Relaxed crystal structures

Ti3PO2 (P-3m1), relaxed in r2SCAN:
{"group": "P-3m1", "cell": {"a": 3.185, "c": 7.955}, "sites": [["Ti", "1a", 0, 0, 0], ["Ti", "2d", "1/3", "2/3", 0.2953], ["P", "1b", 0, 0, 0.5], ["O", "2d", "1/3", "2/3", 0.8588]]}
